Relaxed point defects in B3AsP2 (Cmc21)

Each is one defect in a periodic cell, named by the atoms that it adds and removes. Nearby atoms may have rearranged, and its site needn't be the most stable one. Unless it was free, the lattice is the bulk crystal's, which may come from another functional.

One P vacancy (As12B36P23, charge -3, atomic moments summing to 1 μB), relaxed in r2SCAN:
71
Lattice="-9.7415 0 0 -4.8708 8.4368 0 0 0 -10.7722" pbc="T T T"
B -1.688 0.906 -10.764
B -6.569 3.692 -10.759
B -11.445 6.53 -10.761
B -8.049 6.525 -10.767
P -1.632 0.943 -8.776
As -4.934 0.962 -8.788
As -9.724 3.723 -8.796
P -6.516 3.712 -8.762
P -3.249 3.743 -8.79
P -11.401 6.57 -8.772
P -8.108 6.551 -8.779
As -4.84 6.633 -8.789
B -4.894 4.635 -8.209
B -9.751 7.421 -8.184
B -9.84 1.836 -8.126
B -3.206 1.9 -8.104
B -11.414 4.726 -8.104
B -8.049 4.722 -8.085
B -6.556 7.546 -8.086
B -6.422 2.007 -7.984
B -12.917 7.391 -7.991
As -9.735 1.85 -6.136
P -6.501 1.892 -6.11
P -3.235 1.88 -6.112
P -11.371 4.696 -6.11
P -8.1 4.694 -6.096
As -4.883 4.679 -6.131
P -12.964 7.506 -6.102
As -9.746 7.484 -6.111
P -6.499 7.515 -6.095
B -4.872 1.015 -5.487
B -9.737 3.82 -5.488
B -4.87 6.648 -5.482
B -8.046 0.904 -5.363
B -1.689 0.902 -5.385
B -6.566 3.715 -5.385
B -3.19 3.717 -5.4
B -11.429 6.519 -5.378
B -8.049 6.527 -5.388
P -8.1 0.925 -3.392
P -1.639 0.935 -3.399
As -4.864 0.953 -3.418
P -6.507 3.742 -3.403
P -3.237 3.741 -3.403
As -9.736 3.758 -3.416
P -11.377 6.548 -3.395
P -8.101 6.55 -3.394
As -4.864 6.579 -3.417
B -9.75 1.795 -2.779
B -4.873 4.614 -2.791
B -9.74 7.419 -2.778
B -6.535 1.923 -2.693
B -3.176 1.915 -2.688
B -11.421 4.716 -2.687
B -8.041 4.721 -2.683
B -12.914 7.519 -2.677
B -6.551 7.537 -2.684
As -9.699 1.829 -0.693
P -6.545 1.864 -0.697
P -3.234 1.88 -0.694
P -11.372 4.701 -0.696
P -8.096 4.687 -0.692
As -4.882 4.683 -0.712
As -9.749 7.487 -0.703
P -6.496 7.516 -0.693
P -12.965 7.558 -0.686
B -8.048 0.901 -0.085
B -4.89 1.023 -0.091
B -9.738 3.817 -0.093
B -4.855 6.663 -0.088
B -3.188 3.72 -0.004

One P vacancy (As12B36P23, charge -1, atomic moments summing to 0.9 μB), loosely relaxed in r2SCAN:
71
Lattice="-9.7415 0 0 -4.8708 8.4368 0 0 0 -10.7722" pbc="T T T"
B -6.565 3.707 -10.76
B -3.185 3.719 -10.77
B -11.439 6.531 -10.76
B -8.056 6.529 -10.767
As -4.908 0.949 -8.792
P -1.621 0.917 -8.791
As -9.711 3.736 -8.805
P -6.508 3.728 -8.768
P -3.241 3.743 -8.784
P -11.394 6.581 -8.776
P -8.107 6.551 -8.779
As -4.851 6.598 -8.789
B -9.792 1.82 -8.157
B -4.883 4.624 -8.188
B -9.745 7.419 -8.176
B -3.18 1.91 -8.082
B -11.426 4.725 -8.082
B -8.045 4.723 -8.077
B -6.555 7.529 -8.08
B -6.421 2.002 -7.991
B -12.936 7.397 -7.994
As -9.73 1.849 -6.128
P -6.498 1.898 -6.094
P -3.229 1.884 -6.095
P -11.375 4.698 -6.096
P -8.1 4.696 -6.09
As -4.877 4.678 -6.112
P -12.975 7.497 -6.09
As -9.75 7.484 -6.105
P -6.506 7.51 -6.09
B -4.867 1.017 -5.478
B -9.737 3.825 -5.491
B -4.874 6.644 -5.472
B -8.047 0.901 -5.383
B -1.688 0.9 -5.389
B -6.563 3.717 -5.376
B -3.188 3.719 -5.389
B -11.433 6.519 -5.373
B -8.06 6.53 -5.386
P -8.103 0.927 -3.401
P -1.641 0.93 -3.4
As -4.864 0.954 -3.411
P -6.509 3.747 -3.394
P -3.237 3.74 -3.397
As -9.738 3.764 -3.418
P -11.38 6.551 -3.388
P -8.107 6.553 -3.394
As -4.869 6.578 -3.407
B -9.749 1.798 -2.799
B -4.872 4.611 -2.783
B -9.742 7.421 -2.781
B -6.547 1.917 -2.696
B -3.177 1.914 -2.687
B -11.424 4.718 -2.688
B -8.048 4.727 -2.687
B -12.919 7.532 -2.69
B -6.556 7.534 -2.688
As -9.745 1.859 -0.719
P -6.518 1.885 -0.699
P -3.235 1.884 -0.696
P -11.376 4.703 -0.696
P -8.099 4.695 -0.697
As -4.876 4.677 -0.71
P -12.973 7.521 -0.695
As -9.748 7.486 -0.71
P -6.504 7.512 -0.699
B -8.07 0.914 -0.153
B -4.881 1.02 -0.089
B -9.739 3.829 -0.096
B -4.865 6.652 -0.086
B -1.694 0.9 0

One P vacancy (As12B36P23, charge -2, atomic moments summing to 0.4 μB), loosely relaxed in r2SCAN:
71
Lattice="-9.7415 0 0 -4.8708 8.4368 0 0 0 -10.7722" pbc="T T T"
B -1.684 0.907 -10.768
B -6.564 3.694 -10.769
B -11.445 6.531 -10.768
P -1.632 0.93 -8.783
As -4.921 0.95 -8.802
As -9.719 3.725 -8.801
P -6.516 3.726 -8.777
P -3.247 3.746 -8.788
P -8.109 6.549 -8.784
P -11.395 6.576 -8.785
As -4.854 6.612 -8.8
B -4.891 4.631 -8.202
B -9.749 7.418 -8.182
B -9.829 1.829 -8.12
B -3.199 1.909 -8.091
B -11.423 4.725 -8.091
B -8.052 4.722 -8.08
B -6.559 7.537 -8.083
B -6.42 2.004 -7.996
B -12.931 7.385 -7.997
As -9.742 1.854 -6.114
P -6.502 1.894 -6.101
P -3.231 1.882 -6.104
P -11.375 4.695 -6.104
P -8.103 4.696 -6.092
As -4.878 4.679 -6.124
P -12.973 7.501 -6.098
As -9.75 7.484 -6.11
P -6.507 7.514 -6.092
B -4.868 1.017 -5.486
B -9.74 3.828 -5.48
B -4.875 6.647 -5.48
B -8.052 0.903 -5.375
B -1.695 0.899 -5.379
B -6.564 3.718 -5.385
B -3.19 3.718 -5.392
B -11.432 6.517 -5.378
B -8.057 6.53 -5.385
P -8.097 0.927 -3.391
P -1.636 0.933 -3.393
As -4.862 0.955 -3.418
P -6.507 3.743 -3.402
P -3.236 3.742 -3.397
As -9.736 3.758 -3.409
P -11.379 6.549 -3.395
P -8.103 6.551 -3.393
As -4.865 6.581 -3.415
B -9.748 1.796 -2.78
B -4.873 4.614 -2.792
B -9.741 7.42 -2.784
B -6.533 1.923 -2.694
B -3.175 1.915 -2.688
B -11.422 4.718 -2.687
B -8.042 4.723 -2.684
B -12.915 7.522 -2.683
B -6.552 7.534 -2.684
As -9.695 1.831 -0.692
P -6.543 1.864 -0.699
P -3.23 1.882 -0.695
P -11.371 4.699 -0.697
P -8.098 4.688 -0.694
As -4.878 4.681 -0.716
As -9.748 7.487 -0.711
P -6.496 7.517 -0.695
P -12.963 7.564 -0.688
B -8.043 0.908 -0.069
B -4.885 1.024 -0.098
B -9.738 3.816 -0.094
B -4.851 6.661 -0.098
B -3.186 3.721 -0.003
B -8.052 6.528 -0.001

One As vacancy (As11B36P24, charge -3), relaxed in r2SCAN:
71
Lattice="-9.7415 0 0 -4.8708 8.4368 0 0 0 -10.7722" pbc="T T T"
B -8.041 0.896 -10.761
B -6.569 3.711 -10.767
B -3.182 3.718 -10.764
B -11.431 6.521 -10.769
B -1.708 0.894 -10.749
P -8.156 0.956 -8.762
As -4.86 0.964 -8.792
As -9.734 3.708 -8.757
P -6.52 3.742 -8.775
P -3.228 3.739 -8.773
P -11.382 6.554 -8.775
P -8.098 6.556 -8.78
As -4.87 6.592 -8.784
P -1.587 0.96 -8.743
B -9.737 1.79 -8.202
B -4.873 4.611 -8.174
B -9.74 7.423 -8.183
B -6.575 1.906 -8.078
B -3.157 1.916 -8.063
B -11.418 4.715 -8.074
B -8.058 4.721 -8.073
B -12.914 7.561 -8.075
B -6.554 7.557 -8.065
P -6.557 1.899 -6.097
P -3.194 1.879 -6.076
P -11.353 4.654 -6.091
P -8.12 4.68 -6.086
As -4.871 4.685 -6.101
As -9.73 7.488 -6.111
P -13.008 7.564 -6.099
P -6.511 7.565 -6.073
B -4.872 1.044 -5.517
B -4.878 6.669 -5.494
B -6.567 3.715 -5.391
B -3.181 3.716 -5.392
B -9.739 3.972 -5.429
B -11.432 6.528 -5.396
B -8.015 6.515 -5.42
B -1.898 0.805 -5.284
B -7.94 0.85 -5.323
As -9.732 3.75 -3.455
P -8.101 0.933 -3.413
P -1.652 0.918 -3.44
As -4.853 0.962 -3.442
P -6.507 3.743 -3.403
P -3.225 3.734 -3.404
P -11.371 6.545 -3.416
P -8.094 6.551 -3.424
As -4.865 6.588 -3.421
B -9.746 1.782 -2.784
B -4.863 4.609 -2.799
B -9.734 7.421 -2.812
B -6.553 1.912 -2.696
B -3.165 1.916 -2.689
B -11.417 4.709 -2.698
B -8.048 4.722 -2.701
B -12.912 7.536 -2.694
B -6.548 7.535 -2.688
As -9.746 1.856 -0.719
P -6.505 1.884 -0.71
P -3.227 1.886 -0.705
P -11.37 4.696 -0.707
P -8.106 4.692 -0.707
As -4.873 4.676 -0.722
P -12.964 7.509 -0.708
As -9.738 7.485 -0.729
P -6.504 7.513 -0.705
B -4.866 1.023 -0.095
B -9.741 3.841 -0.081
B -4.868 6.648 -0.088
B -8.047 6.525 -0.001

One As vacancy (As11B36P24, charge -1, atomic moments summing to 0.9 μB), loosely relaxed in r2SCAN:
71
Lattice="-9.7415 0 0 -4.8708 8.4368 0 0 0 -10.7722" pbc="T T T"
B -1.693 0.897 -10.766
B -6.563 3.711 -10.768
B -3.183 3.718 -10.768
B -11.432 6.522 -10.766
B -8.053 6.529 -10.765
P -8.109 0.931 -8.778
P -1.622 0.935 -8.76
As -4.862 0.959 -8.792
As -9.733 3.748 -8.763
P -6.512 3.743 -8.777
P -3.23 3.74 -8.779
P -11.379 6.552 -8.775
P -8.104 6.555 -8.776
As -4.865 6.58 -8.792
B -9.727 1.784 -8.28
B -4.869 4.607 -8.172
B -9.741 7.423 -8.173
B -6.558 1.909 -8.079
B -3.165 1.917 -8.068
B -11.422 4.717 -8.071
B -8.047 4.728 -8.067
B -12.916 7.544 -8.078
B -6.552 7.539 -8.069
P -6.542 1.901 -6.098
P -3.198 1.894 -6.084
P -11.364 4.678 -6.088
P -8.111 4.695 -6.082
As -4.873 4.678 -6.099
P -13.002 7.544 -6.102
As -9.74 7.488 -6.101
P -6.502 7.537 -6.083
B -4.87 1.031 -5.491
B -4.874 6.652 -5.485
B -7.976 0.865 -5.361
B -6.568 3.718 -5.385
B -3.181 3.723 -5.386
B -9.735 3.977 -5.429
B -11.439 6.535 -5.388
B -8.037 6.528 -5.395
B -1.839 0.82 -5.312
P -8.11 0.931 -3.424
P -1.647 0.921 -3.414
As -4.864 0.96 -3.421
P -6.512 3.743 -3.397
P -3.229 3.74 -3.398
As -9.736 3.763 -3.44
P -8.102 6.549 -3.402
P -11.378 6.553 -3.402
As -4.864 6.58 -3.414
B -9.748 1.796 -2.809
B -4.869 4.606 -2.794
B -9.739 7.423 -2.796
B -6.558 1.909 -2.699
B -3.173 1.915 -2.688
B -11.42 4.716 -2.691
B -8.05 4.723 -2.688
B -12.917 7.541 -2.694
B -6.552 7.532 -2.687
As -9.743 1.858 -0.732
P -6.502 1.886 -0.709
P -3.227 1.884 -0.7
P -11.371 4.697 -0.7
P -8.101 4.696 -0.699
As -4.873 4.673 -0.72
P -12.968 7.507 -0.704
As -9.741 7.484 -0.72
P -6.504 7.51 -0.7
B -4.867 1.019 -0.094
B -9.737 3.83 -0.087
B -4.867 6.642 -0.093
B -8.048 0.902 -0.006

One As vacancy (As11B36P24, charge -2, atomic moments summing to 0.5 μB), relaxed in r2SCAN:
71
Lattice="-9.7415 0 0 -4.8708 8.4368 0 0 0 -10.7722" pbc="T T T"
B -8.048 0.901 -10.756
B -1.704 0.895 -10.756
B -6.569 3.711 -10.769
B -3.183 3.717 -10.77
B -11.434 6.522 -10.766
As -4.868 0.964 -8.794
P -1.593 0.956 -8.751
As -9.738 3.71 -8.756
P -6.52 3.742 -8.778
P -3.231 3.739 -8.779
P -11.385 6.555 -8.774
P -8.104 6.555 -8.784
As -4.87 6.588 -8.791
P -8.158 0.954 -8.749
B -9.747 1.789 -8.178
B -4.874 4.609 -8.18
B -9.741 7.425 -8.182
B -6.573 1.907 -8.077
B -3.163 1.912 -8.075
B -11.418 4.716 -8.079
B -8.058 4.725 -8.077
B -12.919 7.557 -8.073
B -6.558 7.551 -8.077
P -6.537 1.891 -6.093
P -3.19 1.89 -6.093
P -11.36 4.676 -6.097
P -8.112 4.689 -6.091
As -4.872 4.677 -6.107
P -12.991 7.547 -6.094
As -9.741 7.488 -6.109
P -6.497 7.542 -6.091
B -4.862 1.04 -5.506
B -4.869 6.656 -5.49
B -6.567 3.713 -5.391
B -3.178 3.72 -5.392
B -9.736 3.971 -5.44
B -11.442 6.524 -5.397
B -8.033 6.526 -5.408
B -7.917 0.837 -5.311
B -1.829 0.826 -5.324
P -8.098 0.926 -3.41
P -1.639 0.928 -3.423
As -4.864 0.961 -3.432
P -6.511 3.739 -3.402
P -3.23 3.74 -3.402
As -9.736 3.756 -3.448
P -8.099 6.549 -3.413
P -11.38 6.552 -3.408
As -4.862 6.582 -3.417
B -9.74 1.792 -2.797
B -4.87 4.608 -2.795
B -9.738 7.421 -2.803
B -6.553 1.909 -2.691
B -3.173 1.915 -2.693
B -11.42 4.716 -2.697
B -8.048 4.721 -2.697
B -12.914 7.538 -2.684
B -6.551 7.534 -2.694
As -9.745 1.859 -0.719
P -6.508 1.883 -0.703
P -3.227 1.881 -0.704
P -11.37 4.698 -0.704
P -8.107 4.694 -0.707
As -4.874 4.675 -0.719
P -12.967 7.511 -0.698
As -9.744 7.485 -0.725
P -6.508 7.516 -0.706
B -4.87 1.022 -0.096
B -9.74 3.838 -0.082
B -4.871 6.647 -0.092
B -8.054 6.527 -0.004

One As vacancy (As11B36P24, charge -4, atomic moments summing to 0.5 μB), relaxed in r2SCAN:
71
Lattice="-9.7415 0 0 -4.8708 8.4368 0 0 0 -10.7722" pbc="T T T"
B -8.041 0.893 -10.757
B -6.572 3.71 -10.764
B -3.181 3.718 -10.759
B -11.435 6.519 -10.766
B -1.708 0.894 -10.746
P -8.156 0.954 -8.758
As -4.859 0.965 -8.788
As -9.735 3.708 -8.751
P -6.522 3.744 -8.772
P -3.225 3.74 -8.768
P -11.383 6.553 -8.772
P -8.097 6.555 -8.778
As -4.871 6.592 -8.783
P -1.586 0.958 -8.744
B -9.737 1.787 -8.205
B -4.874 4.61 -8.169
B -9.739 7.421 -8.179
B -6.577 1.908 -8.071
B -3.151 1.918 -8.061
B -11.417 4.716 -8.065
B -8.057 4.722 -8.064
B -12.915 7.561 -8.067
B -6.552 7.557 -8.059
P -6.555 1.893 -6.085
P -3.187 1.874 -6.072
P -11.337 4.671 -6.077
P -8.133 4.678 -6.074
As -4.869 4.683 -6.093
As -9.737 7.49 -6.108
P -12.994 7.565 -6.086
P -6.503 7.572 -6.068
B -4.869 1.061 -5.536
B -4.875 6.671 -5.502
B -6.572 3.717 -5.397
B -3.171 3.717 -5.396
B -9.736 3.967 -5.437
B -11.457 6.518 -5.415
B -8.014 6.519 -5.425
B -7.916 0.837 -5.303
B -1.884 0.807 -5.285
As -4.856 0.961 -3.454
As -9.737 3.746 -3.474
P -8.106 0.931 -3.423
P -1.648 0.926 -3.441
P -6.515 3.741 -3.406
P -3.225 3.735 -3.407
P -11.378 6.542 -3.427
P -8.096 6.55 -3.431
As -4.869 6.593 -3.425
B -9.743 1.785 -2.775
B -4.869 4.61 -2.806
B -9.738 7.417 -2.82
B -6.559 1.908 -2.699
B -3.167 1.918 -2.691
B -11.415 4.704 -2.702
B -8.052 4.72 -2.702
B -12.912 7.542 -2.696
B -6.553 7.539 -2.691
As -9.744 1.856 -0.725
P -6.508 1.884 -0.712
P -3.226 1.887 -0.706
P -11.37 4.694 -0.709
P -8.107 4.692 -0.711
As -4.874 4.675 -0.726
P -12.966 7.508 -0.711
As -9.742 7.485 -0.734
P -6.505 7.512 -0.707
B -4.868 1.025 -0.093
B -9.741 3.839 -0.079
B -4.869 6.647 -0.087
B -8.048 6.526 0.001

One B vacancy (As12B35P24, charge -3), loosely relaxed in r2SCAN:
71
Lattice="-9.7415 0 0 -4.8708 8.4368 0 0 0 -10.7722" pbc="T T T"
B -8.035 0.896 -10.752
B -6.571 3.707 -10.764
B -3.182 3.718 -10.764
B -11.436 6.521 -10.756
B -8.047 6.527 -10.756
B -1.706 0.897 -10.744
P -8.122 0.928 -8.784
As -4.86 0.968 -8.779
P -1.599 0.965 -8.772
As -9.756 3.643 -8.77
P -6.534 3.732 -8.771
P -3.23 3.738 -8.77
P -11.377 6.535 -8.765
P -8.096 6.542 -8.767
As -4.865 6.598 -8.783
B -4.883 4.609 -8.194
B -9.737 7.42 -8.181
B -6.561 1.886 -8.096
B -3.169 1.892 -8.093
B -11.404 4.719 -8.094
B -8.084 4.721 -8.098
B -12.885 7.548 -8.093
B -6.57 7.569 -8.097
As -9.744 1.846 -6.229
P -6.519 1.877 -6.098
P -3.216 1.879 -6.095
P -11.364 4.69 -6.099
P -8.119 4.685 -6.102
As -4.878 4.674 -6.116
P -12.965 7.521 -6.095
As -9.742 7.481 -6.106
P -6.506 7.53 -6.098
B -4.869 1.023 -5.49
B -9.744 3.799 -5.475
B -4.869 6.649 -5.492
B -8.075 0.914 -5.373
B -1.673 0.914 -5.368
B -6.571 3.707 -5.393
B -3.185 3.717 -5.392
B -11.436 6.517 -5.385
B -8.049 6.522 -5.39
P -8.11 0.931 -3.4
P -1.635 0.934 -3.396
As -4.866 0.956 -3.415
P -6.515 3.741 -3.399
P -3.235 3.74 -3.399
As -9.739 3.758 -3.421
P -8.102 6.549 -3.396
P -11.382 6.551 -3.394
As -4.867 6.583 -3.417
B -9.741 1.796 -2.774
B -4.874 4.609 -2.79
B -9.741 7.419 -2.78
B -6.554 1.908 -2.686
B -3.176 1.917 -2.681
B -11.428 4.719 -2.684
B -8.048 4.725 -2.681
B -12.916 7.54 -2.683
B -6.555 7.536 -2.682
As -9.743 1.866 -0.714
P -6.506 1.879 -0.699
P -3.224 1.882 -0.693
P -11.366 4.699 -0.695
P -8.112 4.695 -0.691
As -4.876 4.676 -0.711
P -12.964 7.516 -0.693
As -9.74 7.485 -0.701
P -6.506 7.52 -0.691
B -4.866 1.026 -0.082
B -9.742 3.849 -0.076
B -4.866 6.651 -0.087

One B vacancy (As12B35P24, charge -2, atomic moments summing to 0.6 μB), loosely relaxed in r2SCAN:
71
Lattice="-9.7415 0 0 -4.8708 8.4368 0 0 0 -10.7722" pbc="T T T"
B -8.041 0.9 -10.767
B -1.707 0.884 -10.754
B -6.565 3.713 -10.766
B -3.177 3.716 -10.765
B -11.433 6.522 -10.761
B -8.053 6.527 -10.763
P -8.08 0.922 -8.81
P -1.61 0.918 -8.789
As -4.858 0.961 -8.787
As -9.716 3.673 -8.784
P -6.519 3.747 -8.775
P -3.219 3.733 -8.775
P -11.379 6.543 -8.775
P -8.104 6.541 -8.775
As -4.875 6.582 -8.788
B -4.867 4.604 -8.183
B -9.743 7.422 -8.179
B -6.572 1.915 -8.077
B -3.15 1.902 -8.08
B -11.405 4.713 -8.082
B -8.072 4.733 -8.092
B -6.581 7.545 -8.091
B -12.928 7.552 -8.074
As -9.752 1.85 -6.204
P -6.522 1.882 -6.088
P -3.216 1.88 -6.086
P -11.366 4.691 -6.091
P -8.118 4.69 -6.098
As -4.877 4.674 -6.11
P -12.975 7.524 -6.084
As -9.747 7.484 -6.106
P -6.511 7.527 -6.096
B -4.871 1.023 -5.487
B -9.742 3.803 -5.472
B -4.875 6.648 -5.49
B -8.076 0.916 -5.366
B -1.675 0.909 -5.364
B -6.571 3.713 -5.392
B -3.185 3.718 -5.39
B -11.439 6.521 -5.385
B -8.056 6.526 -5.391
P -8.11 0.931 -3.391
P -1.638 0.932 -3.391
As -4.866 0.958 -3.412
P -6.513 3.743 -3.399
P -3.234 3.74 -3.398
As -9.739 3.76 -3.416
P -8.105 6.55 -3.4
P -11.384 6.551 -3.393
As -4.868 6.581 -3.416
B -9.744 1.797 -2.773
B -4.872 4.608 -2.791
B -9.743 7.42 -2.788
B -6.555 1.911 -2.687
B -3.177 1.918 -2.681
B -11.427 4.719 -2.684
B -8.047 4.727 -2.687
B -12.919 7.54 -2.684
B -6.557 7.532 -2.687
As -9.749 1.866 -0.712
P -6.503 1.887 -0.701
P -3.226 1.88 -0.695
P -11.365 4.698 -0.695
P -8.105 4.698 -0.7
As -4.871 4.672 -0.714
P -12.969 7.508 -0.696
As -9.742 7.485 -0.712
P -6.508 7.511 -0.701
B -4.866 1.02 -0.084
B -9.731 3.851 -0.08
B -4.87 6.643 -0.089

One interstitial P atom (As12B36P25, charge +1), loosely relaxed in r2SCAN:
73
Lattice="-9.7415 0 0 -4.8708 8.4368 0 0 0 -10.7722" pbc="T T T"
B -1.86 0.907 -10.766
B -6.588 3.714 -10.765
B -3.218 3.723 -10.77
B -11.42 6.461 -10.768
B -8.065 6.527 -10.769
B -7.624 0.646 -10.685
P -9.386 0.802 -9.679
P -7.478 0.653 -8.837
As -4.85 0.952 -8.797
P -1.866 0.96 -8.755
As -9.786 3.813 -8.806
P -6.521 3.754 -8.782
P -3.276 3.753 -8.778
P -11.362 6.463 -8.775
P -8.113 6.537 -8.78
As -4.878 6.611 -8.801
B -9.99 1.895 -8.247
B -4.892 4.636 -8.17
B -9.747 7.395 -8.173
B -11.446 4.689 -8.057
B -8.065 4.71 -8.069
B -6.596 7.551 -8.068
B -6.468 1.971 -8.007
B -3.288 1.957 -8.029
B -12.856 7.42 -8.029
As -9.746 1.821 -6.17
P -6.494 1.884 -6.056
P -3.254 1.884 -6.065
P -11.382 4.671 -6.081
P -8.11 4.68 -6.085
As -4.885 4.67 -6.103
P -12.958 7.472 -6.067
As -9.75 7.469 -6.103
P -6.522 7.501 -6.086
B -4.875 0.998 -5.464
B -9.745 3.788 -5.5
B -4.879 6.635 -5.485
B -8.058 0.883 -5.408
B -1.698 0.893 -5.398
B -6.569 3.709 -5.375
B -3.201 3.714 -5.378
B -11.424 6.493 -5.375
B -8.067 6.514 -5.384
P -8.109 0.902 -3.394
As -4.876 0.93 -3.41
P -1.656 0.916 -3.399
As -9.743 3.74 -3.415
P -6.519 3.737 -3.397
P -3.253 3.734 -3.401
P -11.374 6.526 -3.401
P -8.117 6.538 -3.398
As -4.878 6.566 -3.415
B -9.745 1.76 -2.79
B -4.885 4.6 -2.789
B -9.748 7.402 -2.784
B -6.56 1.901 -2.712
B -3.199 1.911 -2.705
B -11.436 4.697 -2.7
B -8.058 4.713 -2.693
B -12.912 7.505 -2.711
B -6.568 7.522 -2.697
P -6.483 1.912 -0.74
P -3.313 1.906 -0.729
As -9.958 2.002 -0.72
P -11.402 4.689 -0.717
P -8.115 4.701 -0.708
As -4.897 4.681 -0.722
P -12.926 7.404 -0.739
As -9.753 7.473 -0.715
P -6.531 7.523 -0.71
B -4.891 1.024 -0.104
B -9.777 3.905 -0.084
B -4.878 6.659 -0.093

One interstitial P atom (As12B36P25, charge +3), loosely relaxed in r2SCAN:
73
Lattice="-9.7415 0 0 -4.8708 8.4368 0 0 0 -10.7722" pbc="T T T"
B -1.71 0.86 -10.762
B -6.559 3.717 -10.75
B -8.059 6.544 -10.752
B -8.015 0.9 -10.734
B -11.437 6.586 -10.738
P -1.61 2.781 -10.174
P -8.093 0.937 -8.763
As -4.885 0.958 -8.775
P -6.504 3.754 -8.768
P -11.382 6.587 -8.761
P -8.106 6.571 -8.77
As -4.86 6.592 -8.783
P -1.647 0.884 -8.696
As -9.676 3.825 -8.699
P -3.28 3.779 -8.709
B -9.725 1.794 -8.158
B -9.739 7.431 -8.157
B -6.558 1.928 -8.062
B -3.207 1.91 -8.052
B -4.909 4.649 -8.145
B -12.922 7.554 -8.058
B -11.431 4.763 -8.05
B -7.981 4.773 -8.037
B -6.547 7.496 -8.044
As -9.746 1.877 -6.084
P -6.507 1.901 -6.08
P -3.24 1.896 -6.068
P -11.379 4.722 -6.064
P -8.085 4.719 -6.064
As -4.881 4.69 -6.08
P -12.972 7.526 -6.079
As -9.743 7.495 -6.092
P -6.503 7.515 -6.067
B -4.878 1.027 -5.485
B -9.738 3.852 -5.488
B -4.864 6.661 -5.477
B -8.054 0.92 -5.39
B -1.697 0.911 -5.394
B -6.563 3.719 -5.373
B -3.189 3.733 -5.387
B -11.436 6.548 -5.38
B -8.057 6.547 -5.375
P -8.098 0.939 -3.405
P -1.648 0.934 -3.411
As -4.886 0.96 -3.42
As -9.734 3.794 -3.423
P -6.515 3.75 -3.394
P -3.245 3.762 -3.405
P -11.384 6.585 -3.399
P -8.11 6.567 -3.396
As -4.861 6.597 -3.414
B -9.752 1.816 -2.858
B -4.879 4.629 -2.803
B -9.742 7.434 -2.791
B -6.559 1.923 -2.689
B -3.186 1.928 -2.737
B -11.43 4.742 -2.731
B -8.046 4.743 -2.697
B -6.555 7.541 -2.703
B -12.921 7.557 -2.687
As -9.635 1.822 -0.81
P -3.337 1.835 -0.78
P -11.374 4.828 -0.763
P -6.509 1.901 -0.706
P -8.062 4.721 -0.717
As -4.923 4.717 -0.749
P -12.97 7.53 -0.705
As -9.738 7.491 -0.727
P -6.494 7.475 -0.726
B -4.916 1.006 -0.059
B -9.73 3.882 -0.089
B -4.855 6.663 -0.075
B -3.216 3.757 -0.001

One interstitial P atom (As12B36P25, charge -1), loosely relaxed in r2SCAN:
73
Lattice="-9.7415 0 0 -4.8708 8.4368 0 0 0 -10.7722" pbc="T T T"
B -3.212 3.719 -10.757
B -6.597 3.676 -10.744
B -8.076 6.513 -10.748
B -11.49 6.556 -10.723
P -8.463 1.748 -9.365
As -4.702 0.948 -8.76
P -1.666 0.932 -8.798
P -6.53 3.641 -8.756
P -3.248 3.746 -8.765
As -9.842 3.834 -8.78
P -8.073 6.503 -8.761
As -4.845 6.593 -8.775
P -11.365 6.501 -8.737
P -7.195 0.426 -8.644
B -9.903 1.878 -8.216
B -4.898 4.602 -8.171
B -3.103 1.925 -8.06
B -8.059 4.672 -8.067
B -9.69 7.373 -8.146
B -6.541 7.531 -8.078
B -11.465 4.734 -8.05
B -6.243 1.903 -7.873
B -12.879 7.366 -7.912
As -9.711 1.841 -6.159
P -3.2 1.875 -6.089
P -11.376 4.688 -6.082
P -8.091 4.678 -6.083
As -4.87 4.664 -6.094
As -9.733 7.465 -6.079
P -6.499 7.496 -6.089
P -6.429 1.889 -5.987
P -12.964 7.456 -6.004
B -9.734 3.817 -5.509
B -8.027 0.889 -5.396
B -1.677 0.884 -5.411
B -4.821 0.992 -5.43
B -3.179 3.705 -5.37
B -8.05 6.512 -5.366
B -4.877 6.621 -5.44
B -6.55 3.716 -5.338
B -11.417 6.497 -5.335
P -8.13 0.935 -3.413
As -4.864 0.93 -3.386
P -1.673 0.922 -3.438
P -6.519 3.749 -3.37
P -3.257 3.736 -3.386
As -9.763 3.785 -3.449
P -8.118 6.541 -3.371
P -11.391 6.552 -3.365
As -4.89 6.567 -3.386
B -9.808 1.825 -2.906
B -4.886 4.606 -2.758
B -6.553 1.908 -2.714
B -3.193 1.912 -2.686
B -11.452 4.722 -2.683
B -8.066 4.713 -2.665
B -9.753 7.407 -2.74
B -12.942 7.534 -2.69
B -6.571 7.533 -2.68
As -9.908 1.921 -0.896
P -6.557 1.879 -0.747
P -3.284 1.884 -0.701
P -11.428 4.732 -0.697
P -8.134 4.68 -0.672
As -4.907 4.667 -0.689
P -13.03 7.532 -0.706
As -9.774 7.478 -0.663
P -6.539 7.508 -0.692
B -8.251 0.981 -0.287
B -4.916 1.018 -0.065
B -9.804 3.854 -0.098
B -4.899 6.647 -0.078
B -1.755 0.901 -0.017
